Relaxed structures from a DFT study of interstitial H near the interface of nitrided SiO2 on the polar faces of 4H-SiC

They can include metastable forms and reference structures, such as a clean host or a free molecule. Learned potentials proposed many of the starting structures, and made any amorphous part.

A periodic cell (C83H4N13O62Si122, charge +1), relaxed in r2SCAN:
284
Lattice="11.0972 0 0 -0.4268 11.089 0 -0.4669 -0.38 26.8402" pbc="T T T"
C 7.983 0.693 0.546
C 2.023 2.05 0.718
C 3.283 7.28 0.699
C 0.204 7.939 0.693
C 10.126 2.931 0.801
C 6.338 6.505 0.759
N 5.002 1.368 0.93
C 1.212 5.049 0.87
N 8.372 8.777 0.894
N 5.403 9.557 0.872
N 2.446 10.24 0.947
N 10.54 10.961 0.904
N 7.092 3.598 0.978
N 4.191 4.275 0.979
N 9.248 5.814 1.014
Si 9.726 1.126 1.309
Si 5.025 7.843 1.28
Si 1.99 8.542 1.335
Si 10.043 9.28 1.299
Si 7.101 9.999 1.254
Si 1.573 0.316 1.361
Si 6.679 1.893 1.352
Si 3.754 2.579 1.363
Si 0.76 3.322 1.428
Si 8.774 4.126 1.433
Si 5.84 4.767 1.438
Si 2.941 5.506 1.428
Si 8.047 7.066 1.406
Si 4.136 10.749 1.362
Si -0.161 6.24 1.47
C 9.681 1.124 3.219
C 6.707 1.846 3.248
C 4.991 7.762 3.201
C 1.988 8.487 3.236
C 10.123 9.229 3.218
C 7.127 10.019 3.189
C 1.574 0.369 3.256
C 3.709 2.581 3.264
C 0.742 3.324 3.299
C 8.83 4.077 3.305
C 5.854 4.818 3.309
C 2.879 5.554 3.3
C -0.122 6.277 3.324
C 7.979 7.046 3.285
C 4.138 10.723 3.253
Si 8.836 10.478 3.848
Si 6.274 0.129 3.876
Si 3.283 0.859 3.891
Si 0.297 1.595 3.887
Si 8.406 2.343 3.89
Si 5.422 3.079 3.898
Si 2.45 3.819 3.914
Si 10.545 4.551 3.926
Si 7.556 5.317 3.923
Si 4.58 6.053 3.904
Si 1.588 6.777 3.909
Si 9.688 7.528 3.908
Si 6.697 8.287 3.857
Si 3.707 8.995 3.861
Si 0.719 9.73 3.875
C 6.273 0.125 5.782
C 3.287 0.862 5.791
C 0.298 1.598 5.787
C 8.411 2.34 5.79
C 5.427 3.082 5.793
C 2.444 3.824 5.805
C 10.548 4.558 5.812
C 7.559 5.311 5.81
C 4.576 6.052 5.798
C 1.584 6.781 5.805
C 9.689 7.525 5.801
C 6.694 8.27 5.771
C 3.708 8.992 5.774
C 0.724 9.729 5.78
C 8.836 10.472 5.763
Si 1.579 0.363 6.4
Si 9.689 1.103 6.399
Si 6.704 1.847 6.405
Si 3.721 2.588 6.409
Si 0.733 3.325 6.412
Si 8.835 4.07 6.412
Si 5.851 4.813 6.412
Si 2.87 5.553 6.415
Si -0.128 6.292 6.415
Si 7.978 7.039 6.414
Si 4.994 7.774 6.408
Si 2.004 8.505 6.417
Si 10.116 9.248 6.41
Si 7.127 9.987 6.399
Si 4.137 10.716 6.403
C 1.582 0.361 8.293
C 9.692 1.102 8.293
C 6.704 1.85 8.298
C 3.724 2.59 8.301
C 0.736 3.328 8.305
C 8.834 4.072 8.299
C 5.849 4.812 8.305
C 2.869 5.553 8.308
C -0.131 6.293 8.303
C 7.981 7.035 8.314
C 4.993 7.768 8.306
C 2 8.505 8.325
C 10.119 9.248 8.312
C 7.126 9.983 8.299
C 4.134 10.712 8.307
Si -0.118 -0.119 8.937
Si 7.983 0.617 8.922
Si 4.998 1.348 8.915
Si 2.02 2.076 8.904
Si 10.111 2.832 8.898
Si 7.129 3.579 8.923
Si 4.148 4.319 8.927
Si 1.155 5.074 8.91
Si 9.265 5.796 8.935
Si 6.273 6.538 8.935
Si 3.288 7.279 8.939
Si 8.41 8.762 8.937
Si 5.419 9.486 8.936
Si 0.288 8.008 8.956
Si 2.424 10.228 8.953
C -0.113 -0.112 10.846
C 7.983 0.622 10.818
C 5 1.339 10.812
C 2.032 2.069 10.795
C 10.118 2.833 10.781
C 7.133 3.581 10.818
C 4.154 4.322 10.843
C 1.161 5.081 10.801
C 9.267 5.791 10.843
C 6.275 6.539 10.838
C 8.411 8.771 10.836
C 5.411 9.478 10.843
C 3.284 7.285 10.852
C 0.274 7.998 10.878
C 2.412 10.223 10.877
Si 0.747 3.328 11.287
Si 9.696 1.118 11.43
Si 6.7 1.856 11.425
Si 3.737 2.573 11.392
Si 8.849 4.057 11.432
Si 2.864 5.567 11.425
Si 7.989 7.043 11.441
Si 1.574 0.38 11.521
Si 5.876 4.817 11.467
Si -0.136 6.261 11.517
Si 4.994 7.751 11.489
Si 1.975 8.489 11.495
Si 10.113 9.267 11.485
Si 7.115 9.991 11.45
Si 4.132 10.708 11.459
C 0.804 3.332 13.109
C 9.69 1.142 13.306
C 6.674 1.86 13.292
C 3.762 2.582 13.328
C 8.861 4.027 13.327
C 7.996 7.055 13.309
C 7.096 10 13.34
C 5.916 4.829 13.387
C 2.875 5.554 13.398
C 4.976 7.73 13.415
C 1.959 8.464 13.382
C 10.106 9.302 13.397
C 4.115 10.703 13.352
C 1.563 0.409 13.534
Si 2.464 3.806 13.541
C -0.152 6.216 13.495
Si 6.236 0.144 13.947
Si 8.376 2.33 13.907
Si 7.666 5.329 13.925
Si 3.675 8.972 13.94
Si 8.784 10.535 13.947
Si 3.314 0.871 14.01
Si 0.25 1.76 13.979
Si 5.474 3.124 13.989
Si 10.6 4.349 13.991
Si 9.666 7.581 13.983
Si 6.7 8.264 13.979
Si 4.601 5.985 14.055
Si 1.546 6.723 14.107
Si 0.711 9.722 14.093
C -0.062 3.034 15.412
O 8.313 2.17 15.542
O 7.981 5.439 15.537
H 6.707 8.255 15.46
O 3.616 1.007 15.624
O 3.487 8.934 15.563
O 8.536 10.736 15.579
N 6.267 0.388 15.689
N 5.377 3.104 15.741
O 4.556 5.681 15.685
N 9.497 7.786 15.69
H 0.936 3.324 15.783
N 0.743 9.414 15.834
N 1.639 6.775 15.878
Si 7.888 0.733 16.197
Si 5.047 1.468 16.297
H 10.392 2.859 16.266
Si 2.141 8.425 16.318
Si 8.981 6.331 16.455
Si 5.015 4.497 16.733
O 10.357 5.465 16.733
Si -0.624 8.785 16.721
Si 0.613 6.266 17.216
O 6.123 5.174 17.709
O 0.039 7.7 17.741
O 7.893 0.865 17.771
O 3.906 3.927 17.811
O 8.2 6.787 17.759
O 2.606 8.393 17.84
O 9.757 9.707 17.833
O 4.899 1.523 17.908
Si 6.858 6.354 18.541
O 1.165 5.66 18.63
O 5.927 7.671 18.7
O 0.261 0.67 18.837
Si 3.984 2.593 18.756
O 2.503 1.988 18.948
Si 9.999 10.483 19.232
Si 7.601 0.384 19.285
O 6.008 10.34 19.322
O 2.05 10.417 19.335
Si 2.458 8.853 19.373
Si 1.712 0.741 19.565
O 8.983 -0.246 19.789
Si 5.52 8.839 19.755
O 7.428 5.81 19.94
O 3.932 8.79 20.019
O 7.396 1.738 20.134
O 10.135 6.213 20.119
Si 0.676 6.375 20.052
O 1.419 7.84 20.107
O 4.61 2.813 20.216
O -0.386 9.817 20.563
Si 8.798 5.517 20.76
O 8.916 3.889 20.861
O 6.228 8.446 21.145
O 1.433 0.856 21.169
Si 7.903 2.71 21.343
O 1.187 5.646 21.406
Si 5.113 2.62 21.743
Si 0.207 10.678 21.834
O 6.532 3.392 21.897
O 5.427 1.077 22.15
O 8.566 6.134 22.224
O 7.598 10.419 22.158
O 8.63 1.835 22.499
Si 6.605 9.203 22.508
O 3.967 3.123 22.749
O 10.523 0.066 22.768
O 1.253 9.9 22.799
Si 8.964 0.329 23.001
Si 1.288 5.777 23.012
O 5.305 9.81 23.245
O 2.347 6.914 23.449
Si 5.272 0.237 23.529
Si 7.722 6.605 23.499
O 7.33 8.158 23.458
O 1.819 4.367 23.566
O 6.39 5.699 23.668
O -0.106 6.129 23.738
O 3.71 0.222 23.863
Si 3.177 3.657 24.044
Si 2.031 10.351 24.157
O 8.617 0.008 24.568
O 4.588 7.312 24.709
O 6.132 0.866 24.774
O 4.194 4.673 24.786
Si 5.293 5.853 24.834
O 8.627 6.527 24.816
Si 2.99 7.519 24.795
O 2.571 9.055 24.932
O 1.5 0.122 25.128
O 2.647 2.524 25.073
Si 10.118 6.045 25.099
O -0.058 2.152 25.21
O 8.264 2.363 25.352
Si 7.594 0.861 25.508
O 9.979 4.463 25.466
Si 1.419 1.644 25.68
Si 9.73 2.904 25.82
O 2.517 6.697 26.123
O -0.295 7.137 26.125
O 6.13 5.847 26.212
H 0.788 4.675 26.619

A periodic cell (C83H4N13O62Si122, net moment 1 μB), relaxed in r2SCAN:
284
Lattice="11.0972 0 0 -0.4268 11.089 0 -0.4669 -0.38 26.8402" pbc="T T T"
C 7.988 0.701 0.542
C 2.029 2.059 0.714
C 3.288 7.289 0.696
C 0.209 7.947 0.689
C 10.132 2.939 0.797
C 6.343 6.514 0.756
N 5.007 1.377 0.925
C 1.217 5.058 0.865
N 8.378 8.785 0.889
N 5.408 9.565 0.867
N 2.451 10.249 0.942
N 10.545 10.97 0.899
N 7.098 3.607 0.973
N 4.196 4.284 0.974
N 9.253 5.823 1.008
Si 9.731 1.135 1.309
Si 5.03 7.852 1.281
Si 1.995 8.55 1.334
Si 10.048 9.288 1.3
Si 7.107 10.007 1.254
Si 1.579 0.324 1.361
Si 6.684 1.902 1.351
Si 3.76 2.588 1.363
Si 0.766 3.331 1.427
Si 8.78 4.135 1.433
Si 5.845 4.776 1.438
Si 2.946 5.514 1.428
Si 8.052 7.074 1.405
Si 4.141 10.757 1.362
Si -0.156 6.248 1.469
C 9.687 1.133 3.215
C 6.713 1.855 3.243
C 4.996 7.771 3.198
C 1.993 8.496 3.231
C 10.128 9.238 3.214
C 7.133 10.028 3.185
C 4.144 10.732 3.249
C 1.58 0.378 3.251
C 3.714 2.59 3.26
C 0.748 3.333 3.295
C 8.835 4.086 3.3
C 5.859 4.827 3.304
C 2.884 5.563 3.296
C -0.117 6.285 3.32
C 7.984 7.054 3.28
Si 8.841 10.487 3.849
Si 6.279 0.138 3.876
Si 3.288 0.869 3.892
Si 0.302 1.604 3.888
Si 8.411 2.352 3.891
Si 5.427 3.088 3.899
Si 2.455 3.828 3.915
Si 10.55 4.559 3.927
Si 7.561 5.325 3.924
Si 4.585 6.061 3.906
Si 1.593 6.785 3.91
Si 9.694 7.536 3.909
Si 6.703 8.295 3.858
Si 3.712 9.004 3.862
Si 0.724 9.739 3.876
C 6.278 0.134 5.776
C 3.291 0.872 5.786
C 0.304 1.608 5.782
C 8.417 2.349 5.784
C 5.432 3.09 5.788
C 2.449 3.833 5.8
C 10.553 4.567 5.808
C 7.564 5.319 5.806
C 4.58 6.06 5.794
C 1.59 6.79 5.801
C 9.694 7.534 5.797
C 6.7 8.279 5.766
C 3.712 9 5.769
C 0.73 9.739 5.776
C 8.841 10.481 5.759
Si 1.585 0.373 6.404
Si 9.695 1.113 6.402
Si 6.709 1.857 6.407
Si 3.726 2.598 6.414
Si 0.739 3.334 6.417
Si 8.841 4.079 6.415
Si 5.855 4.822 6.415
Si 2.875 5.561 6.42
Si -0.122 6.3 6.419
Si 7.984 7.047 6.417
Si 4.998 7.782 6.41
Si 2.009 8.514 6.42
Si 10.122 9.257 6.413
Si 7.132 9.996 6.4
Si 4.142 10.725 6.405
C 1.587 0.372 8.29
C 9.698 1.111 8.287
C 6.709 1.859 8.291
C 3.729 2.601 8.296
C 0.742 3.337 8.301
C 8.84 4.081 8.294
C 5.853 4.821 8.3
C 2.874 5.562 8.304
C -0.125 6.301 8.302
C 7.987 7.043 8.309
C 4.998 7.777 8.3
C 2.004 8.514 8.319
C 10.124 9.257 8.308
C 7.131 9.992 8.292
C 4.138 10.721 8.3
Si -0.112 -0.108 8.939
Si 7.988 0.627 8.921
Si 5.001 1.359 8.918
Si 2.026 2.088 8.916
Si 10.119 2.842 8.904
Si 7.133 3.588 8.924
Si 4.151 4.328 8.939
Si 1.164 5.081 8.923
Si 9.272 5.804 8.938
Si 6.277 6.546 8.936
Si 3.292 7.287 8.945
Si 8.416 8.771 8.937
Si 5.423 9.495 8.935
Si 0.294 8.015 8.959
Si 2.428 10.237 8.955
C -0.107 -0.102 10.843
C 7.988 0.631 10.81
C 5 1.351 10.8
C 2.039 2.081 10.795
C 10.127 2.844 10.776
C 7.137 3.589 10.811
C 4.159 4.332 10.84
C 1.17 5.09 10.803
C 9.273 5.799 10.839
C 6.281 6.547 10.833
C 3.288 7.289 10.842
C 8.417 8.779 10.832
C 5.415 9.487 10.835
C 0.279 8.006 10.874
C 2.415 10.233 10.871
Si 0.764 3.34 11.323
Si 9.701 1.132 11.428
Si 6.697 1.863 11.417
Si 3.736 2.592 11.429
Si 8.855 4.061 11.431
Si 7.994 7.049 11.439
Si 7.119 10 11.445
Si 1.581 0.397 11.525
Si 5.875 4.822 11.466
Si 2.87 5.566 11.467
Si -0.125 6.263 11.521
Si 4.993 7.759 11.482
Si 1.985 8.495 11.491
Si 10.12 9.276 11.483
Si 4.136 10.724 11.452
C 0.81 3.34 13.112
C 9.689 1.148 13.3
C 6.677 1.865 13.281
C 3.768 2.59 13.304
C 8.86 4.035 13.32
C 8.002 7.061 13.305
C 7.1 10.008 13.332
C 4.118 10.712 13.343
C 5.916 4.836 13.381
C 2.884 5.567 13.369
C 4.983 7.742 13.405
C 1.963 8.476 13.377
C 10.111 9.31 13.394
C 1.566 0.422 13.53
C -0.145 6.223 13.494
Si 2.454 3.806 13.842
Si 6.236 0.152 13.933
Si 8.374 2.338 13.895
Si 7.664 5.332 13.917
Si 3.681 8.982 13.927
Si 8.788 10.545 13.937
Si 3.323 0.901 13.997
Si 0.249 1.788 13.98
Si 5.455 3.122 13.968
Si 10.609 4.334 13.989
Si 4.586 5.993 14.037
Si 9.678 7.583 13.974
Si 6.704 8.271 13.968
Si 1.571 6.717 14.09
Si 0.72 9.738 14.082
C -0.117 3.025 15.432
H 6.713 8.265 15.45
O 8.29 2.175 15.532
O 7.986 5.446 15.532
O 3.615 0.997 15.622
O 3.496 8.941 15.554
O 8.535 10.741 15.574
N 6.262 0.388 15.68
N 5.378 3.108 15.731
O 4.576 5.702 15.677
N 9.507 7.79 15.685
H 0.86 3.308 15.845
N 0.749 9.425 15.829
N 1.645 6.788 15.873
Si 7.881 0.736 16.18
Si 5.041 1.474 16.28
H 10.3 2.841 16.252
Si 2.147 8.434 16.301
Si 8.989 6.336 16.444
Si 5.009 4.503 16.709
O 10.36 5.473 16.745
Si -0.612 8.787 16.71
Si 0.623 6.273 17.2
O 6.123 5.171 17.7
O 0.049 7.707 17.74
O 7.896 0.866 17.759
O 3.914 3.941 17.813
O 8.203 6.792 17.75
O 2.612 8.415 17.829
O 9.765 9.709 17.828
O 4.9 1.527 17.898
Si 6.86 6.351 18.521
O 1.174 5.67 18.623
Si 3.992 2.603 18.74
O 5.93 7.669 18.697
O 0.268 0.676 18.835
O 2.51 2.001 18.953
Si 10.004 10.488 19.22
Si 7.608 0.389 19.268
O 6.019 10.341 19.32
O 2.059 10.429 19.346
Si 2.465 8.863 19.36
Si 1.719 0.753 19.56
Si 5.525 8.839 19.745
O 8.992 -0.233 19.783
O 7.431 5.811 19.927
Si 0.682 6.388 20.035
O 3.937 8.796 20.013
O 7.4 1.741 20.126
O 10.14 6.222 20.115
O 1.427 7.851 20.102
O 4.617 2.816 20.208
O -0.385 9.825 20.559
Si 8.801 5.523 20.745
O 8.922 3.894 20.854
O 6.228 8.448 21.141
O 1.431 0.869 21.166
Si 7.909 2.714 21.33
O 1.189 5.66 21.396
Si 5.119 2.624 21.73
Si 0.211 10.686 21.825
O 6.539 3.394 21.891
O 5.434 1.081 22.145
O 8.567 6.137 22.213
O 7.606 10.419 22.153
O 8.635 1.838 22.489
Si 6.608 9.206 22.5
O 3.978 3.127 22.743
O 10.528 0.069 22.768
O 1.257 9.91 22.793
Si 8.969 0.334 22.994
Si 1.292 5.785 22.999
O 5.314 9.817 23.244
O 2.349 6.923 23.444
Si 5.279 0.245 23.524
Si 7.726 6.607 23.488
O 7.332 8.161 23.452
O 1.826 4.375 23.551
O 6.394 5.702 23.663
O -0.101 6.133 23.733
O 3.718 0.229 23.858
Si 3.182 3.663 24.034
Si 2.036 10.36 24.15
O 8.619 0.014 24.561
O 4.591 7.318 24.696
O 6.138 0.875 24.769
O 4.197 4.681 24.777
Si 5.296 5.861 24.828
O 8.632 6.53 24.805
Si 2.994 7.527 24.789
O 2.576 9.063 24.923
O 1.507 0.132 25.122
O 2.65 2.533 25.063
Si 10.123 6.051 25.094
O -0.053 2.159 25.206
O 8.271 2.369 25.346
Si 7.599 0.867 25.506
O 9.984 4.468 25.459
Si 1.425 1.653 25.677
Si 9.735 2.911 25.819
O 2.525 6.707 26.119
O -0.292 7.146 26.119
O 6.132 5.859 26.206
H 0.794 4.684 26.615

A periodic cell (C83H4N13O62Si122, charge -1), relaxed in r2SCAN:
284
Lattice="11.0972 0 0 -0.4268 11.089 0 -0.4669 -0.38 26.8402" pbc="T T T"
C 7.997 0.704 0.543
C 2.038 2.061 0.713
C 3.296 7.29 0.696
C 0.217 7.949 0.688
C 10.14 2.941 0.798
C 6.35 6.516 0.755
N 5.016 1.379 0.924
C 1.226 5.059 0.865
N 8.386 8.786 0.887
N 5.416 9.567 0.866
N 2.46 10.25 0.941
N 10.554 10.971 0.898
N 7.106 3.609 0.972
N 4.204 4.286 0.973
N 9.261 5.824 1.005
Si 9.74 1.136 1.312
Si 5.038 7.853 1.284
Si 2.004 8.552 1.335
Si 10.057 9.289 1.302
Si 7.115 10.008 1.258
Si 1.587 0.325 1.364
Si 6.692 1.904 1.355
Si 3.768 2.59 1.366
Si 0.775 3.333 1.43
Si 8.788 4.136 1.436
Si 5.853 4.778 1.44
Si 2.955 5.516 1.43
Si 8.06 7.076 1.407
Si 4.149 10.759 1.365
Si -0.148 6.25 1.47
C 9.695 1.135 3.214
C 6.722 1.857 3.243
C 5.005 7.773 3.197
C 2.002 8.498 3.23
C 10.137 9.24 3.213
C 7.141 10.03 3.184
C 4.152 10.734 3.248
C 1.589 0.38 3.25
C 3.723 2.592 3.259
C 0.757 3.335 3.294
C 8.844 4.088 3.299
C 5.868 4.829 3.303
C 2.893 5.564 3.295
C -0.108 6.287 3.318
C 7.993 7.056 3.279
Si 6.288 0.14 3.879
Si 3.298 0.87 3.896
Si 0.312 1.606 3.892
Si 8.42 2.354 3.894
Si 5.436 3.09 3.902
Si 2.464 3.83 3.92
Si 10.559 4.561 3.93
Si 7.57 5.327 3.927
Si 4.593 6.063 3.909
Si 1.602 6.787 3.914
Si 9.703 7.538 3.912
Si 6.712 8.297 3.861
Si 3.721 9.006 3.866
Si 0.733 9.741 3.88
Si 8.85 10.489 3.852
C 6.287 0.136 5.775
C 3.301 0.874 5.785
C 0.313 1.61 5.781
C 8.426 2.351 5.783
C 5.441 3.093 5.786
C 2.458 3.835 5.799
C 10.563 4.569 5.806
C 7.573 5.322 5.804
C 4.59 6.062 5.792
C 1.599 6.792 5.8
C 9.704 7.536 5.795
C 6.709 8.281 5.764
C 3.722 9.003 5.768
C 0.739 9.74 5.775
C 8.851 10.483 5.757
Si 1.594 0.375 6.41
Si 9.705 1.115 6.407
Si 6.719 1.859 6.411
Si 3.735 2.6 6.42
Si 0.749 3.336 6.424
Si 8.851 4.081 6.421
Si 5.864 4.824 6.421
Si 2.884 5.563 6.426
Si -0.112 6.302 6.424
Si 7.993 7.049 6.421
Si 5.007 7.784 6.415
Si 2.018 8.516 6.426
Si 10.131 9.259 6.418
Si 7.141 9.998 6.404
Si 4.151 10.727 6.411
C 1.597 0.375 8.288
C 9.708 1.114 8.286
C 6.719 1.862 8.288
C 3.739 2.602 8.295
C 0.751 3.339 8.3
C 8.849 4.084 8.292
C 5.862 4.823 8.299
C 2.883 5.564 8.302
C -0.115 6.304 8.299
C 7.996 7.046 8.307
C 5.007 7.779 8.299
C 2.015 8.516 8.318
C 10.134 9.26 8.306
C 7.141 9.994 8.29
C 4.148 10.724 8.3
Si -0.102 -0.105 8.947
Si 7.998 0.631 8.928
Si 5.013 1.362 8.928
Si 2.036 2.09 8.924
Si 10.128 2.844 8.914
Si 7.143 3.589 8.93
Si 4.16 4.33 8.946
Si 1.172 5.083 8.93
Si 9.283 5.806 8.944
Si 6.287 6.548 8.941
Si 8.426 8.774 8.941
Si 5.433 9.498 8.94
Si 3.301 7.287 8.952
Si 0.304 8.018 8.966
Si 2.437 10.241 8.963
C -0.096 -0.099 10.841
C 7.997 0.633 10.807
C 5.014 1.355 10.805
C 2.05 2.082 10.792
C 10.133 2.846 10.778
C 7.146 3.591 10.807
C 4.167 4.334 10.838
C 1.177 5.093 10.8
C 9.283 5.805 10.834
C 6.291 6.549 10.831
C 3.297 7.289 10.843
C 8.427 8.783 10.829
C 5.425 9.489 10.833
C 0.289 8.009 10.871
C 2.425 10.237 10.871
Si 0.771 3.34 11.338
Si 9.713 1.132 11.443
Si 6.716 1.868 11.433
Si 3.746 2.593 11.44
Si 8.863 4.069 11.442
Si 8.006 7.052 11.441
Si 7.13 10.005 11.448
Si 1.587 0.404 11.544
Si 5.884 4.822 11.469
Si 2.875 5.565 11.477
Si -0.117 6.264 11.536
Si 5.003 7.76 11.485
Si 1.994 8.498 11.495
Si 10.132 9.281 11.488
Si 4.146 10.728 11.457
C 0.845 3.347 13.109
C 9.707 1.135 13.296
C 6.715 1.874 13.293
C 3.779 2.594 13.304
C 8.867 4.063 13.309
C 8.012 7.07 13.302
C 7.11 10.009 13.331
C 4.133 10.714 13.342
C 5.921 4.839 13.378
C 2.889 5.56 13.369
C 4.993 7.742 13.402
C 1.976 8.477 13.376
C 10.123 9.313 13.393
C 1.577 0.426 13.531
C -0.138 6.232 13.486
Si 6.253 0.162 13.929
Si 8.447 2.362 13.932
Si 2.457 3.8 13.895
Si 7.674 5.336 13.906
Si 3.692 8.984 13.924
Si 8.801 10.554 13.929
Si 3.328 0.905 13.99
Si 0.25 1.844 14.044
Si 5.472 3.117 13.961
Si 10.637 4.291 14.044
Si 4.588 5.99 14.03
Si 9.697 7.583 13.966
Si 6.714 8.275 13.964
Si 1.573 6.71 14.079
Si 0.733 9.75 14.077
C -0.179 3.041 15.363
H 2.5 3.779 15.367
H 6.72 8.268 15.446
O 7.966 5.465 15.529
O 3.626 0.99 15.617
O 8.259 2.177 15.559
O 3.505 8.926 15.552
O 8.54 10.738 15.57
N 6.264 0.373 15.682
N 5.387 3.104 15.73
O 4.592 5.706 15.675
N 9.515 7.794 15.681
N 0.762 9.423 15.828
N 1.643 6.778 15.867
Si 7.883 0.729 16.176
Si 5.048 1.468 16.27
H 10.424 2.914 16.313
Si 2.151 8.419 16.292
Si 8.972 6.349 16.439
Si 5.012 4.497 16.698
Si -0.596 8.78 16.703
O 10.321 5.482 16.783
Si 0.614 6.249 17.181
O 6.121 5.166 17.703
O 8.175 6.828 17.738
O 0.068 7.699 17.734
O 7.897 0.833 17.762
O 3.926 3.941 17.819
O 2.629 8.406 17.823
O 9.784 9.699 17.831
O 4.901 1.518 17.894
Si 6.849 6.353 18.511
O 1.173 5.659 18.616
Si 3.994 2.595 18.727
O 5.904 7.658 18.716
O 0.25 0.683 18.86
O 2.512 1.998 18.961
Si 10.003 10.478 19.221
Si 7.609 0.368 19.265
Si 2.457 8.859 19.346
O 6.008 10.333 19.339
O 2.039 10.422 19.33
Si 1.713 0.752 19.555
O 8.984 -0.268 19.79
Si 5.507 8.834 19.755
O 7.434 5.813 19.918
Si 0.682 6.384 20.015
O 3.92 8.806 20.028
O 7.409 1.723 20.128
O 10.139 6.221 20.113
O 1.424 7.848 20.098
O 4.621 2.8 20.203
O -0.385 9.817 20.567
Si 8.8 5.52 20.731
O 8.922 3.89 20.849
O 1.443 0.859 21.169
O 6.209 8.444 21.155
Si 7.914 2.705 21.322
O 1.188 5.662 21.387
Si 5.124 2.613 21.72
Si 0.215 10.68 21.823
O 6.544 3.382 21.887
O 5.438 1.072 22.148
O 8.567 6.128 22.207
O 7.606 10.415 22.162
O 8.642 1.836 22.488
Si 6.607 9.202 22.507
O 3.986 3.119 22.741
O 10.534 0.065 22.77
O 1.259 9.906 22.799
Si 8.974 0.332 22.993
Si 1.295 5.786 22.986
O 5.322 9.815 23.266
O 2.351 6.922 23.441
Si 5.285 0.244 23.531
O 1.834 4.375 23.538
Si 7.732 6.601 23.482
O 7.338 8.154 23.452
O 6.399 5.697 23.662
O -0.094 6.13 23.73
O 3.724 0.227 23.866
Si 3.187 3.662 24.025
Si 2.04 10.359 24.152
O 8.626 0.017 24.563
O 4.595 7.316 24.688
O 6.144 0.881 24.773
O 4.201 4.679 24.772
Si 5.3 5.859 24.826
O 8.639 6.523 24.8
Si 2.997 7.524 24.786
O 2.58 9.06 24.924
O 1.513 0.131 25.124
O 2.652 2.535 25.058
Si 10.131 6.051 25.092
O -0.046 2.158 25.207
O 8.278 2.372 25.346
Si 7.607 0.87 25.509
O 9.995 4.468 25.459
Si 1.432 1.653 25.679
Si 9.743 2.911 25.822
O 2.534 6.705 26.117
O -0.287 7.147 26.116
O 6.134 5.861 26.204
H 0.803 4.686 26.615
